Relaxed structures: Pnma Sb2S3(100) on Fm-3m Mg2Si(110)

2 cells of Sb2S3(100) on 3 of Mg2Si(110), with [010] along [1-1-2]; the film is strained by +0.8% and −2.4% in the plane and +0.1% along its normal. The learned potential PET-MAD placed the film on the substrate, for up to three pairs of terminations. DFT then relaxed up to 6 Å on each side of the interface, with the rest of the substrate held and the rest of the film rigid, and the same atoms of each slab alone.

The interface (60 Mg, 48 S, 32 Sb and 30 Si atoms), relaxed in r2SCAN+rVV10:
170
Lattice="4.4702 6.3218 0 -8.9404 6.3218 0 0 0 57.6" pbc="T T F"
Si -2.237 3.16 6.777
Si 2.233 3.16 6.777
Si -2.237 9.482 6.777
Mg -0.001 1.705 6.892
Mg -4.471 4.61 6.897
Mg -0.001 4.61 6.897
Mg -4.471 8.026 6.892
Mg -0.001 8.026 6.892
Mg -4.471 10.932 6.897
Si 0.001 0.001 8.993
Mg -2.234 1.607 9.015
Mg -2.233 4.716 9.016
Mg 2.237 4.716 9.016
Si -4.469 6.322 8.993
Si 0.001 6.322 8.993
Mg -6.704 7.928 9.015
Mg -2.234 7.928 9.015
Mg -2.234 11.038 9.016
Mg 0 1.58 11.267
Si -2.235 3.161 11.267
Si 2.235 3.161 11.267
Mg -4.47 4.741 11.267
Mg 0 4.741 11.267
Mg -4.47 7.902 11.267
Mg 0 7.902 11.267
Si -2.235 9.483 11.267
Mg -4.47 11.063 11.267
Si 0 0 13.502
Mg -2.235 1.58 13.502
Mg -6.705 4.741 13.502
Mg -2.235 4.741 13.502
Mg 2.235 4.741 13.502
Si -4.47 6.322 13.502
Si 0 6.322 13.502
Mg -6.705 7.902 13.502
Mg -2.235 7.902 13.502
Mg 0 1.58 15.737
Si -2.235 3.161 15.737
Si 2.235 3.161 15.737
Mg -4.47 4.741 15.737
Mg 0 4.741 15.737
Mg -4.47 7.902 15.737
Mg 0 7.902 15.737
Si -2.235 9.483 15.737
Mg -4.47 11.063 15.737
Si 0 0 17.972
Mg -2.235 1.58 17.972
Mg -6.705 4.741 17.972
Mg -2.235 4.741 17.972
Mg 2.235 4.741 17.972
Si -4.47 6.322 17.972
Si 0 6.322 17.972
Mg -6.705 7.902 17.972
Mg -2.235 7.902 17.972
Mg 0 1.58 20.208
Si -2.235 3.161 20.208
Si 2.235 3.161 20.208
Mg -4.47 4.741 20.208
Mg 0 4.741 20.208
Mg -4.47 7.902 20.208
Mg 0 7.902 20.208
Si -2.235 9.483 20.208
Mg -4.47 11.063 20.208
Mg -2.24 1.587 22.444
Mg -2.227 4.729 22.45
Mg 2.243 4.752 22.436
Si -4.474 6.303 22.447
Si 0.001 6.314 22.429
Mg -6.7 7.904 22.437
Mg -2.223 7.875 22.446
Mg -2.246 11.061 22.439
Si 0.004 0.009 22.461
Mg -4.452 4.632 24.61
Mg 0.037 4.674 24.621
Mg -4.492 7.888 24.642
Mg -4.443 11.02 24.635
Mg 0.007 1.655 24.657
Si -2.235 3.148 24.675
Mg 0.086 7.886 24.661
Si -2.237 9.446 24.686
Si -6.662 9.498 24.665
Si -0.123 6.217 26.689
Si -0.059 0.084 26.754
Si -4.546 6.187 26.812
Mg -2.229 7.756 26.781
Mg -6.697 7.931 26.867
Mg -2.345 11.1 26.856
Mg -2.213 4.655 26.959
Mg 2.349 4.718 26.978
Mg 2.089 7.805 27.107
S 1.006 6.011 28.571
S -8.168 7.016 28.724
S -5.62 9.405 28.654
S -2.321 3.17 28.896
Sb -4.601 7.116 29.209
S -2.197 8.006 29.21
Sb -3.146 10.282 29.723
Sb -0.798 2.006 30.454
Sb 1.278 4.122 30.989
S -5.442 4.6 31.184
Sb -2.372 5.358 32.108
Sb -0.329 8.667 32.103
S -6.544 8.598 32.273
Sb -4.183 9.191 32.35
S -2.437 2.891 32.675
S -4.239 11.598 32.729
S 0.031 5.344 32.826
Sb -6.354 5.424 33.636
S -3.388 6.183 34.034
S -1.349 9.363 34.225
S 0.097 1.742 35.213
S 2.332 4.903 35.213
Sb -0.178 4.327 35.845
Sb 2.057 7.488 35.845
S -5.503 8.061 36.147
S -3.267 11.222 36.147
S -2.726 3.74 36.998
S -0.491 6.901 36.998
Sb -7.631 7.195 37.265
Sb -5.396 10.356 37.265
Sb -3.415 6.619 37.846
Sb -1.18 9.78 37.846
S 0.635 3.744 38.111
S 2.87 6.905 38.111
S -5.524 5.743 38.979
S -3.288 8.904 38.979
Sb -1.93 3.157 39.271
Sb 0.305 6.318 39.271
S -2.196 5.746 39.902
S 0.039 8.907 39.902
S -7.788 7.332 40.938
S -5.553 10.493 40.938
Sb -5.286 7.904 41.583
Sb -3.051 11.065 41.583
S 0.06 4.162 41.882
S 2.295 7.323 41.882
S -4.965 5.33 42.734
S -2.73 8.491 42.734
Sb -0.052 1.87 43.003
Sb 2.184 5.03 43.003
Sb -2.044 5.617 43.588
Sb 0.191 8.778 43.588
S -6.081 8.48 43.857
S -3.846 11.64 43.857
S -2.165 3.327 44.709
S 0.071 6.488 44.709
Sb -5.762 5.891 45.009
Sb -3.527 9.052 45.009
S -3.254 6.478 45.654
S -1.018 9.639 45.654
S 0.108 1.718 46.65
S 2.342 4.879 46.65
Sb -0.214 4.302 47.328
Sb 2.021 7.462 47.328
S -5.476 8.04 47.676
S -3.241 11.201 47.676
S -2.703 3.71 48.468
S -0.468 6.871 48.468
Sb -7.687 7.229 48.726
Sb -5.452 10.39 48.726
Sb -3.573 6.702 49.454
Sb -1.338 9.862 49.454
S 0.662 3.7 49.552
S 2.897 6.861 49.552
Sb -1.966 3.183 50.736
S -5.585 5.753 50.652
Sb 0.269 6.344 50.736
S -3.35 8.914 50.652
S -2.164 5.7 51.434
S 0.071 8.861 51.434

The strained slab of Pnma Sb2S3(100) alone (48 S and 32 Sb atoms), relaxed in r2SCAN+rVV10:
80
Lattice="4.4702 6.3218 0 -8.9404 6.3218 0 0 0 35.84" pbc="T T F"
S -8.036 6.771 6.913
S -5.801 9.932 6.913
Sb -5.6 7.418 7.612
Sb -3.365 10.579 7.612
S -0.279 3.66 7.703
S 1.957 6.821 7.703
S -5.202 4.771 8.792
S -2.967 7.932 8.792
Sb -0.502 1.448 8.899
Sb 1.733 4.609 8.899
Sb -2.371 5.138 9.617
Sb -0.136 8.299 9.617
S -6.331 7.937 9.883
S -4.096 11.098 9.883
S -2.401 2.788 10.671
S -0.166 5.949 10.671
Sb -6.069 5.374 11.018
Sb -3.834 8.535 11.018
S -3.515 5.945 11.694
S -1.28 9.106 11.694
S -0.179 1.229 12.705
S 2.056 4.39 12.705
Sb -0.454 3.814 13.338
Sb 1.782 6.975 13.338
S -5.778 7.547 13.64
S -3.543 10.708 13.64
S -3.002 3.227 14.491
S -0.767 6.388 14.491
Sb -7.906 6.681 14.758
Sb -5.671 9.842 14.758
Sb -3.69 6.106 15.339
Sb -1.455 9.267 15.339
S 0.36 3.231 15.603
S 2.595 6.392 15.603
S -5.799 5.23 16.471
S -3.564 8.391 16.471
Sb -2.205 2.644 16.764
Sb 0.03 5.805 16.764
S -2.472 5.233 17.394
S -0.237 8.394 17.394
S -8.063 6.819 18.43
S -5.828 9.979 18.43
Sb -5.561 7.391 19.075
Sb -3.326 10.552 19.075
S -0.215 3.649 19.375
S 2.02 6.809 19.375
S -5.24 4.816 20.227
S -3.005 7.977 20.227
Sb -0.327 1.356 20.496
Sb 1.908 4.517 20.496
Sb -2.32 5.103 21.08
Sb -0.085 8.264 21.08
S -6.357 7.966 21.35
S -4.121 11.127 21.35
S -2.44 2.814 22.202
S -0.205 5.975 22.202
Sb -6.038 5.378 22.501
Sb -3.803 8.539 22.501
S -3.529 5.965 23.147
S -1.294 9.126 23.147
S -0.168 1.204 24.143
S 2.067 4.365 24.143
Sb -0.489 3.788 24.821
Sb 1.746 6.949 24.821
S -5.751 7.527 25.169
S -3.516 10.688 25.169
S -2.978 3.196 25.96
S -0.743 6.357 25.96
Sb -7.963 6.716 26.218
Sb -5.727 9.877 26.218
Sb -3.848 6.188 26.947
Sb -1.613 9.349 26.947
S 0.386 3.187 27.044
S 2.621 6.348 27.044
S -5.86 5.239 28.145
S -3.625 8.4 28.145
Sb -2.241 2.67 28.229
Sb -0.006 5.831 28.229
S -2.44 5.187 28.927
S -0.205 8.348 28.927
